Relaxed structures from a DFT study of these cases:
- a 2-atom Ru cluster on α-cristobalite SiO2(101) with 4.9 NH2 per nm²
- a single Ru adatom on α-cristobalite SiO2(101) with 4.9 NH2 per nm²
- a 3-atom Ru cluster on α-cristobalite SiO2(101) with 4.9 NH2 per nm²
- a 4-atom Ru cluster on α-cristobalite SiO2(101) with 4.9 NH2 per nm²
- a 5-atom Ru cluster on α-cristobalite SiO2(101) with 4.9 NH2 per nm²
- a 6-atom Ru cluster on α-cristobalite SiO2(101) with 4.9 NH2 per nm²

They can include metastable forms and reference structures, such as a clean host or a free molecule. Learned potentials proposed many of the starting structures, and made any amorphous part.

A slab (H24N8O56Ru5Si32, net moment 2 μB), relaxed in rev-vdW-DF2 with the first 40 atoms held:
125
Lattice="12.8567 0 0 -2.0524 12.6918 0 0 0 27.6" pbc="T T F"
H 7.08 2.814 2
H 3.353 5.987 2
H -0.375 9.16 2
H 8.755 12.333 2
H 1.73 0.184 2.474
H 10.859 3.357 2.474
H 7.132 6.53 2.474
H 3.405 9.703 2.474
O 5.86 1.102 3.332
O 2.133 4.275 3.332
O 11.262 7.448 3.332
O 7.535 10.621 3.332
Si 6.589 2.542 3.355
Si 2.862 5.715 3.355
Si -0.866 8.888 3.355
Si 8.264 12.061 3.355
Si 2.254 0.294 3.843
O 9.267 0.518 3.774
Si 11.383 3.467 3.843
O 5.539 3.691 3.774
Si 7.656 6.64 3.843
O 1.812 6.864 3.774
Si 3.929 9.813 3.843
O 10.941 10.037 3.774
O 0 2.816 3.898
O 9.129 5.989 3.898
O 5.402 9.162 3.898
O 1.675 12.335 3.898
Si 5.232 0.017 4.345
O 2.383 1.84 4.29
Si 1.505 3.19 4.345
O 11.512 5.013 4.29
Si 10.634 6.363 4.345
O 7.785 8.186 4.29
Si 6.907 9.536 4.345
O 4.058 11.359 4.29
O 7.806 2.578 4.414
O 4.078 5.75 4.414
O 0.351 8.923 4.414
O 9.48 12.096 4.414
Si 9.107 1.716 4.867
O 10.415 2.679 4.892
Si 5.379 4.888 4.874
O 6.689 5.849 4.892
Si 1.65 8.063 4.856
O 2.961 9.021 4.892
Si 10.78 11.233 4.864
O -0.767 12.194 4.891
O 5.294 0.658 5.837
O 10.668 7.01 5.83
O 6.936 10.18 5.842
O 1.467 3.816 5.861
O 1.429 7.444 6.338
O 8.918 1.115 6.364
O 5.189 4.309 6.382
O 10.581 10.615 6.353
Si 4.686 0.393 7.316
Si 10.12 6.738 7.326
O 5.667 8.425 7.336
Si 6.363 9.891 7.329
O 1.888 11.637 7.301
Si 0.959 3.57 7.392
O 9.393 5.287 7.381
O 0.174 2.15 7.455
O 3.63 1.567 7.672
O 9.046 7.897 7.713
O 3.588 6.905 7.817
Si 2.128 7.604 7.797
Si -1.628 10.781 7.84
O 5.286 11.029 7.753
Si 9.533 1.241 7.868
O 7.304 3.772 7.938
Si 5.816 4.422 7.886
O -0.071 4.729 7.906
O -0.161 10.086 7.897
O 11.004 0.561 7.97
O 2.31 9.175 8.194
O -1.45 12.339 8.244
O 9.693 2.794 8.337
Si 1.356 10.487 8.325
O 5.879 0.434 8.428
O 2.223 3.621 8.413
Si 8.819 4.167 8.417
O 5.958 5.971 8.386
O 11.354 6.859 8.369
Si 5.062 7.333 8.386
O 7.566 9.974 8.425
Si 12.521 0.966 8.453
Si 8.858 9.075 8.818
Si 5.12 12.23 8.848
O 8.51 0.472 8.874
Si 3.494 2.696 8.855
O 4.848 3.61 8.913
Si -0.211 6.029 8.892
O 1.173 6.868 8.876
O 10.183 10.047 8.864
N 9.005 4.774 10.014
N 5.1 8.006 9.964
N 1.507 10.999 9.989
N -0.135 1.405 10.096
H 4.572 8.871 10.101
H 8.588 5.683 10.221
H 1.173 11.957 10.176
H 2.494 10.964 10.294
N 3.248 1.951 10.37
N 8.653 8.517 10.424
N 4.772 11.54 10.389
H 12.156 2.159 10.482
H 2.277 1.762 10.634
N -0.514 5.729 10.588
H 4.909 7.375 10.743
H -0.079 0.629 10.766
H 8.814 4.136 10.786
H 11.418 5.309 10.755
H 5.526 10.993 10.812
H 9.265 7.805 10.862
H 7.74 8.582 10.872
H 0.202 5.181 11.077
H 4.429 12.194 11.095
H 3.794 2.249 11.174
Ru 10.546 9.655 11.279
Ru 0.167 9.859 11.379
Ru -0.783 7.764 11.673
Ru -0.963 10.619 13.162
Ru 10.963 8.58 13.477

A slab (H24N8O56Ru6Si32, net moment 4 μB), relaxed in r2SCAN+rVV10 with the first 40 atoms held:
126
Lattice="12.8567 0 0 -2.0524 12.6918 0 0 0 27.6" pbc="T T F"
H 7.08 2.814 2
H 3.353 5.987 2
H -0.375 9.16 2
H 8.755 12.333 2
H 1.73 0.184 2.474
H 10.859 3.357 2.474
H 7.132 6.53 2.474
H 3.405 9.703 2.474
O 5.86 1.102 3.332
O 2.133 4.275 3.332
O 11.262 7.448 3.332
O 7.535 10.621 3.332
Si 6.589 2.542 3.355
Si 2.862 5.715 3.355
Si -0.866 8.888 3.355
Si 8.264 12.061 3.355
Si 2.254 0.294 3.843
O 9.267 0.518 3.774
Si 11.383 3.467 3.843
O 5.539 3.691 3.774
Si 7.656 6.64 3.843
O 1.812 6.864 3.774
Si 3.929 9.813 3.843
O 10.941 10.037 3.774
O 0 2.816 3.898
O 9.129 5.989 3.898
O 5.402 9.162 3.898
O 1.675 12.335 3.898
Si 5.232 0.017 4.345
O 2.383 1.84 4.29
Si 1.505 3.19 4.345
O 11.512 5.013 4.29
Si 10.634 6.363 4.345
O 7.785 8.186 4.29
Si 6.907 9.536 4.345
O 4.058 11.359 4.29
O 7.806 2.578 4.414
O 4.078 5.75 4.414
O 0.351 8.923 4.414
O 9.48 12.096 4.414
Si 9.109 1.723 4.833
Si 5.374 4.894 4.844
O 10.409 2.679 4.865
O 6.681 5.844 4.867
Si 1.647 8.065 4.852
O 2.954 9.018 4.867
Si 10.778 11.236 4.851
O -0.774 12.192 4.867
O 5.267 0.625 5.847
O 1.557 3.808 5.837
O 10.695 6.991 5.833
O 6.909 10.149 5.844
O 8.926 1.111 6.307
O 5.139 4.31 6.327
O 1.432 7.489 6.344
O 10.564 10.655 6.342
O 9.25 5.335 7.245
Si 4.676 0.347 7.323
O 0.212 2.095 7.297
Si 0.953 3.535 7.305
Si 10.08 6.727 7.3
Si 6.361 9.876 7.337
O 1.868 11.612 7.319
O 5.562 8.468 7.354
O 3.647 1.521 7.727
O -0.107 4.693 7.666
O 9.077 7.929 7.675
Si 9.52 1.343 7.788
Si 5.714 4.448 7.827
Si -1.687 10.778 7.838
O 5.338 11.053 7.78
O 10.976 0.675 7.939
O 7.184 3.783 7.904
O 3.478 6.954 7.931
Si 2.002 7.61 7.853
O -0.216 10.123 7.901
O 9.64 2.919 8.126
Si 12.5 1.005 8.347
Si 8.692 4.218 8.267
O 5.865 5.992 8.297
O 2.144 9.152 8.333
O -1.552 12.333 8.282
O 5.856 0.371 8.435
O 2.123 3.541 8.423
O 11.233 6.638 8.43
Si 4.987 7.354 8.382
O 7.571 9.899 8.4
Si 1.286 10.528 8.379
O 8.484 0.591 8.758
Si 3.439 2.69 8.835
O 4.729 3.671 8.834
Si -0.275 5.814 8.838
O 0.996 6.825 8.844
Si 8.887 9.053 8.839
Si 5.164 12.285 8.812
O 10.195 10.01 8.866
N 8.716 4.846 9.899
N 1.433 11.196 9.937
N -0.208 1.601 9.98
N 5.153 7.956 9.972
H -0.07 2.611 10.062
H 9.3 5.667 10.062
H 1.093 12.139 10.087
H 7.784 5.091 10.225
H 4.691 8.833 10.175
N 3.175 1.999 10.375
N -0.359 5.064 10.351
N 8.683 8.341 10.363
H 0.57 1.158 10.465
N 5.139 11.874 10.485
H 11.697 4.501 10.656
H 4.982 7.311 10.731
H 7.729 8.185 10.662
H 1.197 10.62 10.733
H 5.78 11.159 10.818
H 4.01 1.692 10.862
H 4.239 11.774 10.939
H 2.635 2.563 11.021
H 9.244 8.67 11.134
H 0.071 5.501 11.151
Ru 8.538 0.944 11.342
Ru 9.281 3.232 11.301
Ru 10.867 1.538 11.354
Ru 9.193 3.233 13.546
Ru 8.475 0.991 13.579
Ru 10.783 1.521 13.596

A slab (H24N8O56Ru6Si32, net moment 4 μB), relaxed in r2SCAN+rVV10 with the first 40 atoms held:
126
Lattice="12.8567 0 0 -2.0524 12.6918 0 0 0 27.6" pbc="T T F"
H 7.08 2.814 2
H 3.353 5.987 2
H -0.375 9.16 2
H 8.755 12.333 2
H 1.73 0.184 2.474
H 10.859 3.357 2.474
H 7.132 6.53 2.474
H 3.405 9.703 2.474
O 5.86 1.102 3.332
O 2.133 4.275 3.332
O 11.262 7.448 3.332
O 7.535 10.621 3.332
Si 6.589 2.542 3.355
Si 2.862 5.715 3.355
Si -0.866 8.888 3.355
Si 8.264 12.061 3.355
Si 2.254 0.294 3.843
O 9.267 0.518 3.774
Si 11.383 3.467 3.843
O 5.539 3.691 3.774
Si 7.656 6.64 3.843
O 1.812 6.864 3.774
Si 3.929 9.813 3.843
O 10.941 10.037 3.774
O 0 2.816 3.898
O 9.129 5.989 3.898
O 5.402 9.162 3.898
O 1.675 12.335 3.898
Si 5.232 0.017 4.345
O 2.383 1.84 4.29
Si 1.505 3.19 4.345
O 11.512 5.013 4.29
Si 10.634 6.363 4.345
O 7.785 8.186 4.29
Si 6.907 9.536 4.345
O 4.058 11.359 4.29
O 7.806 2.578 4.414
O 4.078 5.75 4.414
O 0.351 8.923 4.414
O 9.48 12.096 4.414
Si 9.101 1.722 4.843
Si 10.783 11.242 4.832
O 10.409 2.67 4.867
Si 5.375 4.892 4.852
O 6.681 5.845 4.865
Si 1.648 8.063 4.851
O 2.953 9.018 4.866
O -0.774 12.197 4.864
O 5.285 0.633 5.837
O 1.565 3.818 5.833
O 10.634 6.975 5.844
O 6.943 10.141 5.848
O 8.866 1.139 6.327
O 5.161 4.317 6.344
O 1.435 7.484 6.342
O 10.599 10.627 6.303
O 0.137 2.14 7.231
Si 4.689 0.347 7.305
Si 0.955 3.538 7.298
O 9.303 5.276 7.348
Si 10.093 6.688 7.337
O 5.614 8.421 7.316
Si 6.36 9.853 7.325
O 1.906 11.595 7.293
O 3.622 1.495 7.675
O -0.058 4.728 7.686
O 5.324 11.017 7.738
Si 9.445 1.266 7.826
Si 2.045 7.594 7.836
O 9.064 7.854 7.794
Si -1.654 10.847 7.781
O 10.918 0.606 7.891
O 7.208 3.775 7.925
Si 5.731 4.429 7.853
O 3.519 6.945 7.886
O -0.195 10.183 7.918
O -1.538 12.42 8.128
Si 12.427 1.031 8.257
O 9.59 2.805 8.309
O 5.869 5.967 8.345
O 2.174 9.145 8.298
Si 1.324 10.513 8.344
O 5.861 0.354 8.421
O 2.11 3.449 8.426
Si 8.717 4.172 8.38
O 11.309 6.715 8.393
Si 5.017 7.347 8.377
O 7.545 9.88 8.432
O 8.468 0.475 8.828
Si 3.456 2.624 8.839
O 4.728 3.634 8.838
Si -0.238 5.863 8.84
Si 8.9 9.097 8.814
O 10.177 10.082 8.752
Si 5.121 12.193 8.838
O 1.076 6.811 8.858
N 12.446 1.664 9.886
N 5.151 8.024 9.932
N 8.878 4.788 9.965
N 1.462 11.128 9.972
H 1.652 12.131 10.042
H 0.215 2.451 10.059
H 4.816 8.971 10.072
H 11.522 1.965 10.19
H 8.421 5.672 10.152
N 3.369 1.878 10.353
N -0.445 5.168 10.371
N 4.856 11.514 10.383
N 8.886 8.693 10.491
H 2.201 10.652 10.485
H 2.571 1.304 10.646
H 8.692 4.155 10.731
H 11.458 5.008 10.668
H 4.912 7.455 10.731
H 9.524 7.972 10.817
H 5.691 11.218 10.876
H 7.997 8.613 10.966
H 4.305 12.075 11.021
H 0.114 5.504 11.14
H 3.77 2.332 11.16
Ru 0.098 0.062 11.315
Ru 10.239 10.441 11.337
Ru -0.31 11.117 11.343
Ru 0.017 0.04 13.56
Ru 10.19 10.462 13.576
Ru -0.383 11.076 13.587

A slab (H24N8O56Ru6Si32, net moment 4 μB), relaxed in r2SCAN+rVV10 with the first 40 atoms held:
126
Lattice="12.8567 0 0 -2.0524 12.6918 0 0 0 27.6" pbc="T T F"
H 7.08 2.814 2
H 3.353 5.987 2
H -0.375 9.16 2
H 8.755 12.333 2
H 1.73 0.184 2.474
H 10.859 3.357 2.474
H 7.132 6.53 2.474
H 3.405 9.703 2.474
O 5.86 1.102 3.332
O 2.133 4.275 3.332
O 11.262 7.448 3.332
O 7.535 10.621 3.332
Si 6.589 2.542 3.355
Si 2.862 5.715 3.355
Si -0.866 8.888 3.355
Si 8.264 12.061 3.355
Si 2.254 0.294 3.843
O 9.267 0.518 3.774
Si 11.383 3.467 3.843
O 5.539 3.691 3.774
Si 7.656 6.64 3.843
O 1.812 6.864 3.774
Si 3.929 9.813 3.843
O 10.941 10.037 3.774
O 0 2.816 3.898
O 9.129 5.989 3.898
O 5.402 9.162 3.898
O 1.675 12.335 3.898
Si 5.232 0.017 4.345
O 2.383 1.84 4.29
Si 1.505 3.19 4.345
O 11.512 5.013 4.29
Si 10.634 6.363 4.345
O 7.785 8.186 4.29
Si 6.907 9.536 4.345
O 4.058 11.359 4.29
O 7.806 2.578 4.414
O 4.078 5.75 4.414
O 0.351 8.923 4.414
O 9.48 12.096 4.414
Si 5.377 4.895 4.837
Si 1.653 8.065 4.848
Si 10.779 11.236 4.848
Si 9.107 1.717 4.856
O 10.407 2.679 4.866
O 6.682 5.847 4.867
O 2.953 9.023 4.863
O -0.777 12.195 4.865
O 5.241 0.64 5.839
O 1.473 3.839 5.83
O 10.652 7.019 5.818
O 6.964 10.158 5.831
O 5.168 4.296 6.317
O 1.49 7.455 6.33
O 10.584 10.633 6.332
O 8.96 1.131 6.357
Si 4.741 0.301 7.339
Si 1.035 3.499 7.344
O 9.525 5.2 7.316
Si 10.169 6.679 7.313
O 5.731 8.38 7.309
Si 6.42 9.842 7.313
O 1.935 11.568 7.319
O 0.353 2.037 7.365
O 7.373 3.771 7.705
O 5.348 10.97 7.72
Si 5.89 4.394 7.757
Si 2.126 7.587 7.815
O 9.073 7.749 7.818
O -0.152 10.073 7.842
Si -1.63 10.714 7.814
O 11.066 0.614 7.937
Si 9.572 1.221 7.856
O 3.684 1.416 7.852
O -0.043 4.552 7.943
O 3.61 6.955 7.864
O 6.01 5.931 8.249
O 2.344 3.595 8.281
Si 8.83 4.138 8.322
O 11.437 6.78 8.302
Si 5.117 7.276 8.329
O 2.253 9.129 8.264
O -1.502 12.247 8.314
O 5.991 0.346 8.357
Si 12.592 0.948 8.394
O 9.671 2.757 8.367
O 7.646 9.903 8.369
Si 1.346 10.465 8.355
O 8.606 0.378 8.843
Si 3.602 2.728 8.79
O 5 3.523 8.778
Si -0.183 5.891 8.843
O 1.147 6.772 8.797
Si 8.907 9.002 8.833
O 10.253 9.903 8.818
Si 5.213 12.154 8.829
N 8.836 4.806 9.893
N -0.022 1.546 9.975
H 8.356 5.692 10.004
N 5.278 7.851 9.968
N 1.48 11.036 9.952
H 4.99 8.82 10.112
H -0.232 2.512 10.186
H 0.908 11.822 10.231
H 6.256 7.79 10.269
N 8.521 8.388 10.384
N 4.984 11.484 10.372
N 3.292 2.432 10.469
H 11.533 4.715 10.492
N -0.604 5.439 10.483
H 4.028 11.284 10.643
H 2.386 2.008 10.662
H 8.561 4.197 10.653
H 1.452 10.314 10.672
H 12.593 0.964 10.764
H 9.216 7.811 10.84
H 11.825 6.244 10.946
H 4.013 1.959 11.002
H 8.182 9.06 11.06
H 5.505 11.847 11.155
Ru 3.144 4.504 11.382
Ru 4.065 6.681 11.412
Ru 1.119 5.378 11.873
Ru 2.072 7.523 12.041
Ru 4.013 5.276 13.36
Ru 2.02 6.191 13.923

A slab (H24N8O56Ru6Si32, net moment 4 μB), relaxed in PBEsol with the first 40 atoms held:
126
Lattice="12.8567 0 0 -2.0524 12.6918 0 0 0 27.6" pbc="T T F"
H 7.08 2.814 2
H 3.353 5.987 2
H -0.375 9.16 2
H 8.755 12.333 2
H 1.73 0.184 2.474
H 10.859 3.357 2.474
H 7.132 6.53 2.474
H 3.405 9.703 2.474
O 5.86 1.102 3.332
O 2.133 4.275 3.332
O 11.262 7.448 3.332
O 7.535 10.621 3.332
Si 6.589 2.542 3.355
Si 2.862 5.715 3.355
Si -0.866 8.888 3.355
Si 8.264 12.061 3.355
Si 2.254 0.294 3.843
O 9.267 0.518 3.774
Si 11.383 3.467 3.843
O 5.539 3.691 3.774
Si 7.656 6.64 3.843
O 1.812 6.864 3.774
Si 3.929 9.813 3.843
O 10.941 10.037 3.774
O 0 2.816 3.898
O 9.129 5.989 3.898
O 5.402 9.162 3.898
O 1.675 12.335 3.898
Si 5.232 0.017 4.345
O 2.383 1.84 4.29
Si 1.505 3.19 4.345
O 11.512 5.013 4.29
Si 10.634 6.363 4.345
O 7.785 8.186 4.29
Si 6.907 9.536 4.345
O 4.058 11.359 4.29
O 7.806 2.578 4.414
O 4.078 5.75 4.414
O 0.351 8.923 4.414
O 9.48 12.096 4.414
Si 10.786 11.242 4.842
Si 9.104 1.721 4.855
O 10.415 2.672 4.883
Si 5.377 4.891 4.867
O 6.688 5.846 4.881
Si 1.651 8.062 4.864
O 2.959 9.019 4.882
O -0.767 12.198 4.881
O 5.288 0.628 5.849
O 1.563 3.808 5.846
O 10.62 6.971 5.857
O 6.943 10.136 5.859
O 8.867 1.144 6.35
O 10.589 10.634 6.323
O 5.164 4.333 6.375
O 1.432 7.494 6.367
Si 4.689 0.344 7.325
O 0.104 2.15 7.267
Si 0.948 3.538 7.32
Si 6.363 9.851 7.346
O 1.899 11.59 7.319
O 9.294 5.281 7.4
Si 10.091 6.696 7.365
O 5.621 8.412 7.35
O 3.616 1.499 7.683
O -0.059 4.745 7.697
O 9.06 7.865 7.836
Si -1.652 10.864 7.804
O 5.314 11.016 7.752
O 10.91 0.591 7.944
Si 9.44 1.269 7.86
Si 5.721 4.439 7.9
O 3.517 6.945 7.924
Si 2.041 7.603 7.871
O -0.2 10.173 7.936
O 7.2 3.776 7.987
O -1.519 12.44 8.155
Si 12.419 1.037 8.313
O 9.593 2.808 8.362
Si 8.713 4.178 8.444
O 5.863 5.972 8.427
O 11.315 6.74 8.421
Si 5.011 7.361 8.438
O 2.176 9.152 8.359
Si 1.312 10.521 8.388
O 5.851 0.356 8.461
O 2.097 3.45 8.464
O 7.543 9.901 8.47
O 10.18 10.11 8.795
O 8.46 0.478 8.87
Si 3.446 2.61 8.873
O 4.714 3.634 8.885
Si -0.239 5.867 8.871
O 1.079 6.819 8.91
Si 8.902 9.116 8.858
Si 5.116 12.184 8.87
N 12.444 1.676 9.949
N 8.898 4.776 10.04
N 5.136 8.065 9.985
N 1.436 11.15 10.021
H 0.202 2.492 10.1
H 4.825 9.035 10.107
H 1.669 12.158 10.08
H 8.435 5.662 10.246
H 11.504 1.965 10.253
N 3.351 1.833 10.378
N -0.468 5.154 10.399
N 4.859 11.495 10.42
H 2.162 10.641 10.543
N 8.909 8.751 10.553
H 2.533 1.25 10.658
H 11.412 4.987 10.655
H 8.707 4.118 10.797
H 4.875 7.508 10.798
H 9.546 8.015 10.879
H 5.713 11.247 10.926
H 8.014 8.682 11.042
H 4.271 12.043 11.052
H 3.727 2.298 11.203
H 0.048 5.537 11.189
Ru 10.252 10.471 11.348
Ru 0.096 0.104 11.359
Ru -0.298 11.173 11.379
Ru 12.844 0.044 13.596
Ru 10.202 10.473 13.578
Ru -0.395 11.092 13.615

A slab (H24N8O56Ru6Si32, net moment 4 μB), relaxed in rev-vdW-DF2 with the first 40 atoms held:
126
Lattice="12.8567 0 0 -2.0524 12.6918 0 0 0 27.6" pbc="T T F"
H 7.08 2.814 2
H 3.353 5.987 2
H -0.375 9.16 2
H 8.755 12.333 2
H 1.73 0.184 2.474
H 10.859 3.357 2.474
H 7.132 6.53 2.474
H 3.405 9.703 2.474
O 5.86 1.102 3.332
O 2.133 4.275 3.332
O 11.262 7.448 3.332
O 7.535 10.621 3.332
Si 6.589 2.542 3.355
Si 2.862 5.715 3.355
Si -0.866 8.888 3.355
Si 8.264 12.061 3.355
Si 2.254 0.294 3.843
O 9.267 0.518 3.774
Si 11.383 3.467 3.843
O 5.539 3.691 3.774
Si 7.656 6.64 3.843
O 1.812 6.864 3.774
Si 3.929 9.813 3.843
O 10.941 10.037 3.774
O 0 2.816 3.898
O 9.129 5.989 3.898
O 5.402 9.162 3.898
O 1.675 12.335 3.898
Si 5.232 0.017 4.345
O 2.383 1.84 4.29
Si 1.505 3.19 4.345
O 11.512 5.013 4.29
Si 10.634 6.363 4.345
O 7.785 8.186 4.29
Si 6.907 9.536 4.345
O 4.058 11.359 4.29
O 7.806 2.578 4.414
O 4.078 5.75 4.414
O 0.351 8.923 4.414
O 9.48 12.096 4.414
Si 10.784 11.238 4.849
Si 9.102 1.717 4.861
O 10.416 2.671 4.894
Si 5.376 4.888 4.871
O 6.689 5.846 4.892
Si 1.65 8.059 4.87
O 2.961 9.019 4.893
O -0.765 12.197 4.891
O 5.289 0.636 5.85
O 1.565 3.817 5.848
O 10.634 6.975 5.857
O 6.947 10.144 5.859
O 8.859 1.119 6.35
O 10.586 10.607 6.324
O 5.151 4.299 6.368
O 1.427 7.468 6.367
Si 4.687 0.337 7.324
O 0.144 2.111 7.26
Si 0.951 3.528 7.321
O 5.625 8.393 7.338
Si 6.357 9.843 7.342
O 1.913 11.568 7.307
O 9.314 5.244 7.373
Si 10.089 6.676 7.358
O 3.598 1.479 7.696
O -0.084 4.715 7.706
O 5.296 11.001 7.749
O 9.028 7.832 7.811
Si -1.64 10.808 7.807
O 10.935 0.542 7.907
Si 9.461 1.229 7.853
O 7.223 3.718 7.937
Si 5.744 4.395 7.882
O 3.533 6.892 7.906
Si 2.058 7.565 7.868
O -0.18 10.118 7.927
O -1.494 12.386 8.171
Si 12.444 0.991 8.296
O 2.214 9.12 8.345
O 9.634 2.773 8.351
Si 8.732 4.134 8.415
O 5.909 5.938 8.389
O 11.304 6.729 8.431
Si 5.032 7.316 8.414
Si 1.336 10.484 8.375
O 5.856 0.359 8.461
O 2.106 3.459 8.467
O 7.541 9.895 8.468
Si 8.889 9.078 8.849
O 10.193 10.043 8.795
O 8.481 0.446 8.874
Si 3.448 2.605 8.88
O 4.74 3.606 8.889
Si -0.248 5.849 8.88
O 1.086 6.786 8.909
Si 5.114 12.173 8.874
N 12.437 1.619 9.941
N 8.872 4.738 10.018
N 5.156 7.992 9.981
N 1.453 11.115 10.011
H 0.212 2.413 10.12
H 4.79 8.936 10.128
H 1.642 12.129 10.07
H 11.5 1.94 10.217
H 8.348 5.589 10.228
N 3.353 1.843 10.398
N -0.469 5.138 10.413
N 4.851 11.473 10.421
N 8.865 8.67 10.537
H 2.206 10.643 10.529
H 2.537 1.279 10.695
H 11.42 4.986 10.702
H 8.722 4.066 10.772
H 4.918 7.403 10.778
H 9.468 7.901 10.848
H 5.699 11.155 10.899
H 7.956 8.607 11
H 4.322 12.046 11.081
H 3.767 2.296 11.211
H 0.088 5.479 11.194
Ru 0.037 0.025 11.404
Ru 10.262 10.373 11.41
Ru -0.297 11.109 11.419
Ru 10.228 10.38 13.664
Ru -0.369 11.057 13.676
Ru 10.767 12.671 13.662
